Relaxed structures from a DFT study of O2 adsorbed on Ir(111) precovered with 1.2 (EtCp) per nm²

They can include metastable forms and reference structures, such as a clean host or a free molecule. Learned potentials proposed many of the starting structures, and made any amorphous part.

A slab (C14H18Ir150O2), relaxed in rev-vdW-DF2 with the first 100 atoms held:
184
Lattice="13.643 0 0 -6.8215 11.8152 0 0 0 30" pbc="T T F"
Ir 1.364 0.788 6
Ir 4.093 0.788 6
Ir 6.821 0.788 6
Ir 9.55 0.788 6
Ir 12.279 0.788 6
Ir 0 3.151 6
Ir 2.729 3.151 6
Ir 5.457 3.151 6
Ir 8.186 3.151 6
Ir 10.914 3.151 6
Ir -1.364 5.514 6
Ir 1.364 5.514 6
Ir 4.093 5.514 6
Ir 6.822 5.514 6
Ir 9.55 5.514 6
Ir -2.729 7.877 6
Ir 0 7.877 6
Ir 2.729 7.877 6
Ir 5.457 7.877 6
Ir 8.186 7.877 6
Ir -4.093 10.24 6
Ir -1.364 10.24 6
Ir 1.364 10.24 6
Ir 4.093 10.24 6
Ir 6.822 10.24 6
Ir 0 0 8.228
Ir 2.729 0 8.228
Ir 5.457 0 8.228
Ir 8.186 0 8.228
Ir 10.914 0 8.228
Ir -1.364 2.363 8.228
Ir 1.364 2.363 8.228
Ir 4.093 2.363 8.228
Ir 6.822 2.363 8.228
Ir 9.55 2.363 8.228
Ir -2.729 4.726 8.228
Ir 0 4.726 8.228
Ir 2.729 4.726 8.228
Ir 5.457 4.726 8.228
Ir 8.186 4.726 8.228
Ir -4.093 7.089 8.228
Ir -1.364 7.089 8.228
Ir 1.364 7.089 8.228
Ir 4.093 7.089 8.228
Ir 6.821 7.089 8.228
Ir -5.457 9.452 8.228
Ir -2.729 9.452 8.228
Ir 0 9.452 8.228
Ir 2.729 9.452 8.228
Ir 5.457 9.452 8.228
Ir 0 1.575 10.456
Ir 2.729 1.575 10.456
Ir 5.457 1.575 10.456
Ir 8.186 1.575 10.456
Ir 10.914 1.575 10.456
Ir -1.364 3.938 10.456
Ir 1.364 3.938 10.456
Ir 4.093 3.938 10.456
Ir 6.822 3.938 10.456
Ir 9.55 3.938 10.456
Ir -2.729 6.301 10.456
Ir 0 6.301 10.456
Ir 2.729 6.301 10.456
Ir 5.457 6.301 10.456
Ir 8.186 6.301 10.456
Ir -4.093 8.665 10.456
Ir -1.364 8.665 10.456
Ir 1.364 8.665 10.456
Ir 4.093 8.665 10.456
Ir 6.821 8.665 10.456
Ir -5.457 11.027 10.456
Ir -2.729 11.027 10.456
Ir 0 11.027 10.456
Ir 2.729 11.027 10.456
Ir 5.457 11.027 10.456
Ir 1.364 0.788 12.684
Ir 4.093 0.788 12.684
Ir 6.821 0.788 12.684
Ir 9.55 0.788 12.684
Ir 12.279 0.788 12.684
Ir 0 3.151 12.684
Ir 2.729 3.151 12.684
Ir 5.457 3.151 12.684
Ir 8.186 3.151 12.684
Ir 10.914 3.151 12.684
Ir -1.364 5.514 12.684
Ir 1.364 5.514 12.684
Ir 4.093 5.514 12.684
Ir 6.822 5.514 12.684
Ir 9.55 5.514 12.684
Ir -2.729 7.877 12.684
Ir 0 7.877 12.684
Ir 2.729 7.877 12.684
Ir 5.457 7.877 12.684
Ir 8.186 7.877 12.684
Ir -4.093 10.24 12.684
Ir -1.364 10.24 12.684
Ir 1.364 10.24 12.684
Ir 4.093 10.24 12.684
Ir 6.822 10.24 12.684
Ir -0.001 0.002 14.891
Ir 5.452 0.005 14.889
Ir 8.183 -0.001 14.881
Ir -1.359 2.371 14.88
Ir 1.373 2.378 14.9
Ir 4.096 2.39 14.917
Ir 6.836 2.358 14.925
Ir 9.526 2.354 14.924
Ir -2.724 4.746 14.917
Ir 0.011 4.732 14.898
Ir 2.738 4.731 14.918
Ir 5.446 4.721 14.907
Ir 8.19 4.734 14.907
Ir -4.089 7.089 14.917
Ir -1.379 7.075 14.91
Ir 1.381 7.085 14.911
Ir 4.082 7.08 14.91
Ir 6.826 7.083 14.909
Ir -5.442 9.446 14.909
Ir -2.74 9.436 14.898
Ir -0.004 9.439 14.892
Ir 5.46 9.447 14.897
Ir 2.729 9.467 14.922
Ir -4.093 11.813 14.891
Ir 4.072 11.799 14.918
Ir 10.976 1.605 17.045
Ir -1.337 8.679 17.049
Ir -0.053 10.997 17.049
Ir 2.73 1.537 17.056
Ir -0.001 1.567 17.079
Ir 5.47 1.562 17.071
Ir -1.346 3.926 17.068
Ir 1.357 3.919 17.149
Ir 6.829 3.933 17.071
Ir 9.555 3.915 17.066
Ir -0.011 6.314 17.051
Ir 5.481 6.318 17.056
Ir 1.36 8.687 17.07
Ir 4.103 8.69 17.073
Ir 6.79 8.688 17.058
Ir -5.465 11.047 17.073
Ir -2.731 11.046 17.068
Ir 5.471 11.031 17.081
Ir 8.207 1.559 17.183
Ir 8.168 6.284 17.155
Ir 2.731 11.057 17.191
Ir 4.11 3.908 17.311
Ir -2.714 6.274 17.313
Ir 2.719 6.332 17.258
Ir -4.103 8.691 17.251
O 8.532 1.023 19.066
O 2.394 11.597 19.068
C 1.866 4.23 19.196
C 8.679 6.6 19.197
C 3.259 3.669 19.345
C 4.191 4.769 19.332
C 2.028 5.714 19.26
C 3.426 6.046 19.305
C 10.068 6.033 19.349
C -2.638 7.128 19.336
C 8.848 8.085 19.257
C -3.397 8.408 19.304
H 5.412 1.724 19.46
H -1.415 4.133 19.483
H 2.872 1.574 19.619
H 9.693 3.926 19.589
H 1.242 6.363 19.65
H 8.061 8.737 19.64
H 3.826 6.964 19.737
H -2.989 9.325 19.729
H 1.092 3.783 19.834
H 5.188 4.718 19.772
H 7.904 6.162 19.841
H -1.641 7.079 19.778
C 3.437 2.387 20.123
C 10.235 4.742 20.115
C 4.862 1.937 20.4
C -1.985 4.302 20.42
H 5.441 2.696 20.948
H 4.869 1.009 20.99
H 11.658 3.353 20.975
H -1.44 5.053 21.013
H 2.912 2.546 21.087
H 9.684 4.88 21.067

A slab (C14H18Ir150O2), relaxed in rev-vdW-DF2 with the first 100 atoms held:
184
Lattice="13.643 0 0 -6.8215 11.8152 0 0 0 30" pbc="T T F"
Ir 1.364 0.788 6
Ir 4.093 0.788 6
Ir 6.821 0.788 6
Ir 9.55 0.788 6
Ir 12.279 0.788 6
Ir 0 3.151 6
Ir 2.729 3.151 6
Ir 5.457 3.151 6
Ir 8.186 3.151 6
Ir 10.914 3.151 6
Ir -1.364 5.514 6
Ir 1.364 5.514 6
Ir 4.093 5.514 6
Ir 6.822 5.514 6
Ir 9.55 5.514 6
Ir -2.729 7.877 6
Ir 0 7.877 6
Ir 2.729 7.877 6
Ir 5.457 7.877 6
Ir 8.186 7.877 6
Ir -4.093 10.24 6
Ir -1.364 10.24 6
Ir 1.364 10.24 6
Ir 4.093 10.24 6
Ir 6.822 10.24 6
Ir 0 0 8.228
Ir 2.729 0 8.228
Ir 5.457 0 8.228
Ir 8.186 0 8.228
Ir 10.914 0 8.228
Ir -1.364 2.363 8.228
Ir 1.364 2.363 8.228
Ir 4.093 2.363 8.228
Ir 6.822 2.363 8.228
Ir 9.55 2.363 8.228
Ir -2.729 4.726 8.228
Ir 0 4.726 8.228
Ir 2.729 4.726 8.228
Ir 5.457 4.726 8.228
Ir 8.186 4.726 8.228
Ir -4.093 7.089 8.228
Ir -1.364 7.089 8.228
Ir 1.364 7.089 8.228
Ir 4.093 7.089 8.228
Ir 6.821 7.089 8.228
Ir -5.457 9.452 8.228
Ir -2.729 9.452 8.228
Ir 0 9.452 8.228
Ir 2.729 9.452 8.228
Ir 5.457 9.452 8.228
Ir 0 1.575 10.456
Ir 2.729 1.575 10.456
Ir 5.457 1.575 10.456
Ir 8.186 1.575 10.456
Ir 10.914 1.575 10.456
Ir -1.364 3.938 10.456
Ir 1.364 3.938 10.456
Ir 4.093 3.938 10.456
Ir 6.822 3.938 10.456
Ir 9.55 3.938 10.456
Ir -2.729 6.301 10.456
Ir 0 6.301 10.456
Ir 2.729 6.301 10.456
Ir 5.457 6.301 10.456
Ir 8.186 6.301 10.456
Ir -4.093 8.665 10.456
Ir -1.364 8.665 10.456
Ir 1.364 8.665 10.456
Ir 4.093 8.665 10.456
Ir 6.821 8.665 10.456
Ir -5.457 11.027 10.456
Ir -2.729 11.027 10.456
Ir 0 11.027 10.456
Ir 2.729 11.027 10.456
Ir 5.457 11.027 10.456
Ir 1.364 0.788 12.684
Ir 4.093 0.788 12.684
Ir 6.821 0.788 12.684
Ir 9.55 0.788 12.684
Ir 12.279 0.788 12.684
Ir 0 3.151 12.684
Ir 2.729 3.151 12.684
Ir 5.457 3.151 12.684
Ir 8.186 3.151 12.684
Ir 10.914 3.151 12.684
Ir -1.364 5.514 12.684
Ir 1.364 5.514 12.684
Ir 4.093 5.514 12.684
Ir 6.822 5.514 12.684
Ir 9.55 5.514 12.684
Ir -2.729 7.877 12.684
Ir 0 7.877 12.684
Ir 2.729 7.877 12.684
Ir 5.457 7.877 12.684
Ir 8.186 7.877 12.684
Ir -4.093 10.24 12.684
Ir -1.364 10.24 12.684
Ir 1.364 10.24 12.684
Ir 4.093 10.24 12.684
Ir 6.822 10.24 12.684
Ir 2.722 0.001 14.891
Ir 5.457 0.002 14.885
Ir 8.187 0.003 14.884
Ir 1.367 2.385 14.902
Ir 4.095 2.373 14.886
Ir 6.827 2.374 14.891
Ir 9.573 2.354 14.932
Ir 12.261 2.36 14.934
Ir -2.723 4.726 14.903
Ir 0.003 4.724 14.914
Ir 2.713 4.722 14.911
Ir 5.463 4.742 14.904
Ir 8.192 4.748 14.922
Ir -1.352 7.082 14.916
Ir 1.352 7.071 14.91
Ir 4.1 7.085 14.905
Ir 6.825 7.093 14.92
Ir 9.537 7.079 14.912
Ir -2.736 9.446 14.9
Ir 0.003 9.443 14.881
Ir 2.736 9.437 14.891
Ir 8.173 9.44 14.903
Ir 5.47 9.468 14.947
Ir 4.09 11.812 14.885
Ir 6.798 11.796 14.924
Ir 0.063 1.573 17.035
Ir 2.665 10.999 17.05
Ir 2.761 1.569 17.068
Ir 5.467 1.566 17.075
Ir 8.177 1.564 17.071
Ir -1.366 3.936 17.136
Ir 4.11 3.922 17.07
Ir 6.816 3.896 17.064
Ir 9.554 3.937 17.077
Ir -2.742 6.314 17.054
Ir 2.753 6.321 17.053
Ir -4.056 8.692 17.055
Ir -1.362 8.693 17.069
Ir 1.357 8.689 17.071
Ir 4.049 8.681 17.058
Ir -5.429 11.042 17.068
Ir -2.724 11.033 17.08
Ir -0.008 11.034 17.074
Ir 10.915 1.565 17.2
Ir 5.44 6.282 17.155
Ir 6.824 8.682 17.234
Ir 5.454 11.079 17.178
Ir 1.396 3.919 17.313
Ir -0.007 6.333 17.265
Ir 8.203 6.272 17.323
O 11.235 1.02 19.075
O 5.11 11.58 19.066
C -0.882 4.213 19.189
C 5.949 6.62 19.197
C 6.12 8.104 19.248
C 0.507 3.647 19.344
C 1.444 4.743 19.34
C -0.715 5.696 19.265
C 0.684 6.023 19.315
C 8.276 7.144 19.341
C 7.519 8.424 19.3
C 7.338 6.051 19.354
H 2.697 1.771 19.512
H 9.478 4.121 19.472
H 0.152 1.532 19.561
H 6.946 3.954 19.616
H -1.502 6.347 19.65
H 5.336 8.769 19.618
H 7.923 9.347 19.719
H -1.664 3.753 19.808
H 2.438 4.687 19.787
H 5.171 6.187 19.84
H 1.085 6.938 19.753
H 9.272 7.095 19.785
C 0.675 2.35 20.099
C 7.503 4.766 20.131
C 2.097 1.93 20.43
C 8.926 4.312 20.417
H 2.099 0.981 20.985
H 0.098 2.472 21.038
H 2.621 2.685 21.038
H 8.928 3.371 20.985
H 9.493 5.065 20.987
H 6.97 4.919 21.09

A slab (C14H18Ir150O2), relaxed in rev-vdW-DF2 with the first 100 atoms held:
184
Lattice="13.643 0 0 -6.8215 11.8152 0 0 0 30" pbc="T T F"
Ir 1.364 0.788 6
Ir 4.093 0.788 6
Ir 6.821 0.788 6
Ir 9.55 0.788 6
Ir 12.279 0.788 6
Ir 0 3.151 6
Ir 2.729 3.151 6
Ir 5.457 3.151 6
Ir 8.186 3.151 6
Ir 10.914 3.151 6
Ir -1.364 5.514 6
Ir 1.364 5.514 6
Ir 4.093 5.514 6
Ir 6.822 5.514 6
Ir 9.55 5.514 6
Ir -2.729 7.877 6
Ir 0 7.877 6
Ir 2.729 7.877 6
Ir 5.457 7.877 6
Ir 8.186 7.877 6
Ir -4.093 10.24 6
Ir -1.364 10.24 6
Ir 1.364 10.24 6
Ir 4.093 10.24 6
Ir 6.822 10.24 6
Ir 0 0 8.228
Ir 2.729 0 8.228
Ir 5.457 0 8.228
Ir 8.186 0 8.228
Ir 10.914 0 8.228
Ir -1.364 2.363 8.228
Ir 1.364 2.363 8.228
Ir 4.093 2.363 8.228
Ir 6.822 2.363 8.228
Ir 9.55 2.363 8.228
Ir -2.729 4.726 8.228
Ir 0 4.726 8.228
Ir 2.729 4.726 8.228
Ir 5.457 4.726 8.228
Ir 8.186 4.726 8.228
Ir -4.093 7.089 8.228
Ir -1.364 7.089 8.228
Ir 1.364 7.089 8.228
Ir 4.093 7.089 8.228
Ir 6.821 7.089 8.228
Ir -5.457 9.452 8.228
Ir -2.729 9.452 8.228
Ir 0 9.452 8.228
Ir 2.729 9.452 8.228
Ir 5.457 9.452 8.228
Ir 0 1.575 10.456
Ir 2.729 1.575 10.456
Ir 5.457 1.575 10.456
Ir 8.186 1.575 10.456
Ir 10.914 1.575 10.456
Ir -1.364 3.938 10.456
Ir 1.364 3.938 10.456
Ir 4.093 3.938 10.456
Ir 6.822 3.938 10.456
Ir 9.55 3.938 10.456
Ir -2.729 6.301 10.456
Ir 0 6.301 10.456
Ir 2.729 6.301 10.456
Ir 5.457 6.301 10.456
Ir 8.186 6.301 10.456
Ir -4.093 8.665 10.456
Ir -1.364 8.665 10.456
Ir 1.364 8.665 10.456
Ir 4.093 8.665 10.456
Ir 6.821 8.665 10.456
Ir -5.457 11.027 10.456
Ir -2.729 11.027 10.456
Ir 0 11.027 10.456
Ir 2.729 11.027 10.456
Ir 5.457 11.027 10.456
Ir 1.364 0.788 12.684
Ir 4.093 0.788 12.684
Ir 6.821 0.788 12.684
Ir 9.55 0.788 12.684
Ir 12.279 0.788 12.684
Ir 0 3.151 12.684
Ir 2.729 3.151 12.684
Ir 5.457 3.151 12.684
Ir 8.186 3.151 12.684
Ir 10.914 3.151 12.684
Ir -1.364 5.514 12.684
Ir 1.364 5.514 12.684
Ir 4.093 5.514 12.684
Ir 6.822 5.514 12.684
Ir 9.55 5.514 12.684
Ir -2.729 7.877 12.684
Ir 0 7.877 12.684
Ir 2.729 7.877 12.684
Ir 5.457 7.877 12.684
Ir 8.186 7.877 12.684
Ir -4.093 10.24 12.684
Ir -1.364 10.24 12.684
Ir 1.364 10.24 12.684
Ir 4.093 10.24 12.684
Ir 6.822 10.24 12.684
Ir 0 0.026 14.922
Ir 2.724 0.027 14.921
Ir 5.46 0.028 14.921
Ir 8.194 0.001 14.891
Ir 10.922 0.006 14.904
Ir -1.363 2.365 14.921
Ir 1.348 2.364 14.915
Ir 4.081 2.371 14.857
Ir 6.801 2.355 14.929
Ir 9.56 2.363 14.904
Ir -2.709 4.718 14.914
Ir -0.004 4.718 14.893
Ir 2.723 4.739 14.916
Ir 5.435 4.733 14.943
Ir 8.182 4.724 14.886
Ir -1.359 7.085 14.888
Ir 1.383 7.076 14.919
Ir 4.092 7.086 14.92
Ir 6.805 7.076 14.909
Ir 9.548 7.089 14.89
Ir 2.74 9.447 14.906
Ir 5.452 9.448 14.907
Ir -2.729 9.458 14.881
Ir 0.003 9.453 14.895
Ir 8.179 9.459 14.899
Ir 1.342 3.971 17.039
Ir 2.764 1.56 17.109
Ir 8.201 1.57 17.079
Ir 4.088 3.876 17.067
Ir 6.864 3.95 17.066
Ir 9.521 3.959 17.054
Ir -2.733 6.331 17.075
Ir -0.025 6.323 17.064
Ir 8.207 6.302 17.073
Ir -4.085 8.664 17.081
Ir -1.375 8.669 17.074
Ir 1.332 8.69 17.058
Ir 6.858 8.679 17.06
Ir -5.438 11.011 17.078
Ir -2.727 10.994 17.069
Ir 0.011 11.009 17.073
Ir 2.718 11.032 17.078
Ir 5.46 11.004 17.061
Ir 5.5 1.547 17.169
Ir 10.892 1.556 17.163
Ir 4.086 8.689 17.159
Ir 0.006 1.544 17.307
Ir -1.382 3.971 17.261
Ir 2.7 6.314 17.297
Ir 5.486 6.298 17.267
O 3.617 2.611 18.793
O 4.905 1.904 19.024
C 11.418 1.882 19.202
C 4.104 8.096 19.206
C 12.806 1.31 19.348
C 0.108 2.399 19.33
C 11.593 3.366 19.261
C -0.647 3.681 19.305
C 3.382 5.822 19.324
C 4.87 5.828 19.311
C 2.913 7.183 19.332
C 5.299 7.2 19.277
H -5.487 11.224 19.498
H 5.613 11.025 19.585
H 10.813 4.019 19.657
H -0.24 4.595 19.739
H 5.448 5.006 19.737
H 6.257 7.547 19.667
H 1.326 8.601 19.662
H 10.639 1.447 19.843
H 1.114 2.338 19.751
H 2.829 4.986 19.759
H 4.111 8.992 19.84
H 0.861 6.917 19.904
C 12.975 0.022 20.119
C 1.68 7.635 20.073
C -6.066 11.401 20.427
H 1.301 0.342 21.011
H 7.58 10.459 20.995
H 12.42 0.164 21.069
C 1.958 7.785 21.576
H 2.741 8.532 21.768
H 2.286 6.829 22.013
H 1.048 8.108 22.101

A slab (C14H18Ir150O2), relaxed in rev-vdW-DF2 with the first 100 atoms held:
184
Lattice="13.643 0 0 -6.8215 11.8152 0 0 0 30" pbc="T T F"
Ir 1.364 0.788 6
Ir 4.093 0.788 6
Ir 6.821 0.788 6
Ir 9.55 0.788 6
Ir 12.279 0.788 6
Ir 0 3.151 6
Ir 2.729 3.151 6
Ir 5.457 3.151 6
Ir 8.186 3.151 6
Ir 10.914 3.151 6
Ir -1.364 5.514 6
Ir 1.364 5.514 6
Ir 4.093 5.514 6
Ir 6.822 5.514 6
Ir 9.55 5.514 6
Ir -2.729 7.877 6
Ir 0 7.877 6
Ir 2.729 7.877 6
Ir 5.457 7.877 6
Ir 8.186 7.877 6
Ir -4.093 10.24 6
Ir -1.364 10.24 6
Ir 1.364 10.24 6
Ir 4.093 10.24 6
Ir 6.822 10.24 6
Ir 0 0 8.228
Ir 2.729 0 8.228
Ir 5.457 0 8.228
Ir 8.186 0 8.228
Ir 10.914 0 8.228
Ir -1.364 2.363 8.228
Ir 1.364 2.363 8.228
Ir 4.093 2.363 8.228
Ir 6.822 2.363 8.228
Ir 9.55 2.363 8.228
Ir -2.729 4.726 8.228
Ir 0 4.726 8.228
Ir 2.729 4.726 8.228
Ir 5.457 4.726 8.228
Ir 8.186 4.726 8.228
Ir -4.093 7.089 8.228
Ir -1.364 7.089 8.228
Ir 1.364 7.089 8.228
Ir 4.093 7.089 8.228
Ir 6.821 7.089 8.228
Ir -5.457 9.452 8.228
Ir -2.729 9.452 8.228
Ir 0 9.452 8.228
Ir 2.729 9.452 8.228
Ir 5.457 9.452 8.228
Ir 0 1.575 10.456
Ir 2.729 1.575 10.456
Ir 5.457 1.575 10.456
Ir 8.186 1.575 10.456
Ir 10.914 1.575 10.456
Ir -1.364 3.938 10.456
Ir 1.364 3.938 10.456
Ir 4.093 3.938 10.456
Ir 6.822 3.938 10.456
Ir 9.55 3.938 10.456
Ir -2.729 6.301 10.456
Ir 0 6.301 10.456
Ir 2.729 6.301 10.456
Ir 5.457 6.301 10.456
Ir 8.186 6.301 10.456
Ir -4.093 8.665 10.456
Ir -1.364 8.665 10.456
Ir 1.364 8.665 10.456
Ir 4.093 8.665 10.456
Ir 6.821 8.665 10.456
Ir -5.457 11.027 10.456
Ir -2.729 11.027 10.456
Ir 0 11.027 10.456
Ir 2.729 11.027 10.456
Ir 5.457 11.027 10.456
Ir 1.364 0.788 12.684
Ir 4.093 0.788 12.684
Ir 6.821 0.788 12.684
Ir 9.55 0.788 12.684
Ir 12.279 0.788 12.684
Ir 0 3.151 12.684
Ir 2.729 3.151 12.684
Ir 5.457 3.151 12.684
Ir 8.186 3.151 12.684
Ir 10.914 3.151 12.684
Ir -1.364 5.514 12.684
Ir 1.364 5.514 12.684
Ir 4.093 5.514 12.684
Ir 6.822 5.514 12.684
Ir 9.55 5.514 12.684
Ir -2.729 7.877 12.684
Ir 0 7.877 12.684
Ir 2.729 7.877 12.684
Ir 5.457 7.877 12.684
Ir 8.186 7.877 12.684
Ir -4.093 10.24 12.684
Ir -1.364 10.24 12.684
Ir 1.364 10.24 12.684
Ir 4.093 10.24 12.684
Ir 6.822 10.24 12.684
Ir 2.726 0.002 14.894
Ir 5.455 0.006 14.882
Ir 13.64 -0.001 14.891
Ir -1.357 2.376 14.888
Ir 1.369 2.39 14.917
Ir 4.094 2.373 14.886
Ir 6.84 2.356 14.929
Ir 9.531 2.354 14.923
Ir -2.723 4.725 14.899
Ir 0.007 4.731 14.916
Ir 2.717 4.725 14.906
Ir 5.46 4.735 14.905
Ir 8.19 4.746 14.924
Ir -1.35 7.082 14.914
Ir 1.359 7.079 14.904
Ir 4.096 7.088 14.91
Ir 6.827 7.09 14.918
Ir 9.537 7.078 14.911
Ir -2.735 9.445 14.894
Ir 0.007 9.438 14.881
Ir 5.471 9.447 14.912
Ir 8.173 9.438 14.903
Ir 2.731 9.469 14.931
Ir 1.363 11.811 14.882
Ir 4.073 11.801 14.924
Ir -4.061 8.687 17.048
Ir -0.054 11.001 17.046
Ir 0.007 1.543 17.054
Ir 2.753 1.564 17.074
Ir 5.452 1.567 17.072
Ir 10.965 1.602 17.053
Ir 4.102 3.917 17.07
Ir 6.811 3.91 17.063
Ir 9.569 3.941 17.076
Ir -2.743 6.313 17.051
Ir 2.75 6.317 17.051
Ir -1.366 8.69 17.072
Ir 1.359 8.691 17.072
Ir 4.068 8.678 17.06
Ir -5.452 11.047 17.069
Ir -2.73 11.031 17.08
Ir 5.472 11.043 17.075
Ir 8.2 1.563 17.185
Ir -1.367 3.926 17.152
Ir 5.439 6.281 17.159
Ir 2.728 11.058 17.194
Ir 1.387 3.913 17.312
Ir -0.007 6.337 17.257
Ir 8.203 6.277 17.316
Ir 6.816 8.694 17.259
O 8.531 1.028 19.064
O 2.386 11.596 19.07
C -0.865 4.244 19.196
C 5.953 6.596 19.2
C 0.524 3.677 19.349
C 1.463 4.77 19.335
C -0.694 5.729 19.258
C 7.343 6.03 19.349
C 0.705 6.051 19.306
C 8.279 7.126 19.34
C 6.12 8.081 19.264
C 7.518 8.406 19.311
H 9.484 4.093 19.438
H 2.684 1.756 19.507
H 0.14 1.578 19.608
H 6.951 3.929 19.594
H -1.477 6.383 19.647
H 5.333 8.731 19.65
H 1.111 6.968 19.735
H 7.925 9.322 19.739
H -1.642 3.803 19.835
H 2.459 4.714 19.776
H 5.179 6.156 19.843
H 9.275 7.077 19.781
C 0.689 2.393 20.127
C 7.513 4.736 20.112
C 2.11 1.951 20.436
C 8.935 4.277 20.388
H 8.935 3.328 20.943
H 2.107 1.017 21.015
H 2.663 2.71 21.009
H 9.506 5.024 20.962
H 0.14 2.546 21.078
H 6.984 4.881 21.075

A slab (C14H18Ir150), relaxed in rev-vdW-DF2 with the first 100 atoms held:
182
Lattice="13.643 0 0 -6.8215 11.8152 0 0 0 30" pbc="T T F"
Ir 1.364 0.788 6
Ir 4.093 0.788 6
Ir 6.821 0.788 6
Ir 9.55 0.788 6
Ir 12.279 0.788 6
Ir 0 3.151 6
Ir 2.729 3.151 6
Ir 5.457 3.151 6
Ir 8.186 3.151 6
Ir 10.914 3.151 6
Ir -1.364 5.514 6
Ir 1.364 5.514 6
Ir 4.093 5.514 6
Ir 6.822 5.514 6
Ir 9.55 5.514 6
Ir -2.729 7.877 6
Ir 0 7.877 6
Ir 2.729 7.877 6
Ir 5.457 7.877 6
Ir 8.186 7.877 6
Ir -4.093 10.24 6
Ir -1.364 10.24 6
Ir 1.364 10.24 6
Ir 4.093 10.24 6
Ir 6.822 10.24 6
Ir 0 0 8.228
Ir 2.729 0 8.228
Ir 5.457 0 8.228
Ir 8.186 0 8.228
Ir 10.914 0 8.228
Ir -1.364 2.363 8.228
Ir 1.364 2.363 8.228
Ir 4.093 2.363 8.228
Ir 6.822 2.363 8.228
Ir 9.55 2.363 8.228
Ir -2.729 4.726 8.228
Ir 0 4.726 8.228
Ir 2.729 4.726 8.228
Ir 5.457 4.726 8.228
Ir 8.186 4.726 8.228
Ir -4.093 7.089 8.228
Ir -1.364 7.089 8.228
Ir 1.364 7.089 8.228
Ir 4.093 7.089 8.228
Ir 6.821 7.089 8.228
Ir -5.457 9.452 8.228
Ir -2.729 9.452 8.228
Ir 0 9.452 8.228
Ir 2.729 9.452 8.228
Ir 5.457 9.452 8.228
Ir 0 1.575 10.456
Ir 2.729 1.575 10.456
Ir 5.457 1.575 10.456
Ir 8.186 1.575 10.456
Ir 10.914 1.575 10.456
Ir -1.364 3.938 10.456
Ir 1.364 3.938 10.456
Ir 4.093 3.938 10.456
Ir 6.822 3.938 10.456
Ir 9.55 3.938 10.456
Ir -2.729 6.301 10.456
Ir 0 6.301 10.456
Ir 2.729 6.301 10.456
Ir 5.457 6.301 10.456
Ir 8.186 6.301 10.456
Ir -4.093 8.665 10.456
Ir -1.364 8.665 10.456
Ir 1.364 8.665 10.456
Ir 4.093 8.665 10.456
Ir 6.821 8.665 10.456
Ir -5.457 11.027 10.456
Ir -2.729 11.027 10.456
Ir 0 11.027 10.456
Ir 2.729 11.027 10.456
Ir 5.457 11.027 10.456
Ir 1.364 0.788 12.684
Ir 4.093 0.788 12.684
Ir 6.821 0.788 12.684
Ir 9.55 0.788 12.684
Ir 12.279 0.788 12.684
Ir 0 3.151 12.684
Ir 2.729 3.151 12.684
Ir 5.457 3.151 12.684
Ir 8.186 3.151 12.684
Ir 10.914 3.151 12.684
Ir -1.364 5.514 12.684
Ir 1.364 5.514 12.684
Ir 4.093 5.514 12.684
Ir 6.822 5.514 12.684
Ir 9.55 5.514 12.684
Ir -2.729 7.877 12.684
Ir 0 7.877 12.684
Ir 2.729 7.877 12.684
Ir 5.457 7.877 12.684
Ir 8.186 7.877 12.684
Ir -4.093 10.24 12.684
Ir -1.364 10.24 12.684
Ir 1.364 10.24 12.684
Ir 4.093 10.24 12.684
Ir 6.822 10.24 12.684
Ir 2.727 0.001 14.897
Ir 5.458 0.001 14.889
Ir 8.19 -0.001 14.891
Ir 10.919 0.001 14.895
Ir -1.358 2.375 14.906
Ir 1.366 2.388 14.924
Ir 4.091 2.37 14.892
Ir 6.823 2.37 14.897
Ir 9.555 2.369 14.895
Ir -2.721 4.73 14.904
Ir 0.005 4.728 14.92
Ir 2.716 4.723 14.91
Ir 5.46 4.738 14.907
Ir 8.19 4.752 14.925
Ir -1.35 7.084 14.919
Ir 1.356 7.076 14.911
Ir 4.098 7.084 14.913
Ir 6.828 7.09 14.921
Ir 9.539 7.08 14.914
Ir -2.734 9.446 14.901
Ir 0.004 9.445 14.888
Ir 2.734 9.445 14.898
Ir 5.474 9.446 14.911
Ir 8.176 9.438 14.904
Ir -6.82 11.813 14.896
Ir -0.002 1.538 17.06
Ir 2.752 1.563 17.077
Ir 5.463 1.565 17.079
Ir 8.186 1.564 17.076
Ir 10.901 1.563 17.084
Ir 4.104 3.917 17.074
Ir 6.817 3.895 17.065
Ir 9.557 3.918 17.073
Ir -2.742 6.312 17.055
Ir 2.751 6.316 17.055
Ir -4.058 8.69 17.055
Ir -1.36 8.697 17.074
Ir 1.365 8.699 17.075
Ir 4.059 8.688 17.059
Ir -5.45 11.046 17.072
Ir -2.722 11.031 17.083
Ir 0.001 11.033 17.078
Ir 2.723 11.035 17.082
Ir 5.45 11.047 17.076
Ir -1.379 3.916 17.154
Ir 5.441 6.28 17.157
Ir 6.812 8.694 17.249
Ir 1.382 3.906 17.316
Ir -0.008 6.333 17.258
Ir 8.201 6.272 17.317
C -0.869 4.238 19.198
C 5.955 6.602 19.198
C 0.521 3.672 19.349
C 1.458 4.767 19.336
C -0.701 5.722 19.258
C 0.699 6.047 19.305
C 8.279 7.145 19.335
C 6.115 8.087 19.256
C 7.512 8.42 19.302
C 7.348 6.043 19.352
H 2.678 1.74 19.508
H 9.501 4.123 19.492
H 0.138 1.574 19.62
H 6.973 3.946 19.634
H -1.484 6.375 19.648
H 5.324 8.736 19.635
H 1.103 6.965 19.735
H 7.914 9.34 19.728
H -1.645 3.796 19.837
H 2.455 4.714 19.777
H 5.182 6.162 19.843
H 9.276 7.102 19.776
C 0.689 2.391 20.133
C 7.523 4.767 20.14
C 2.111 1.949 20.438
C 8.95 4.329 20.433
H 2.109 1.023 21.03
H 2.67 2.715 20.997
H 8.955 3.401 21.023
H 9.511 5.096 20.99
H 0.145 2.55 21.086
H 6.989 4.928 21.098
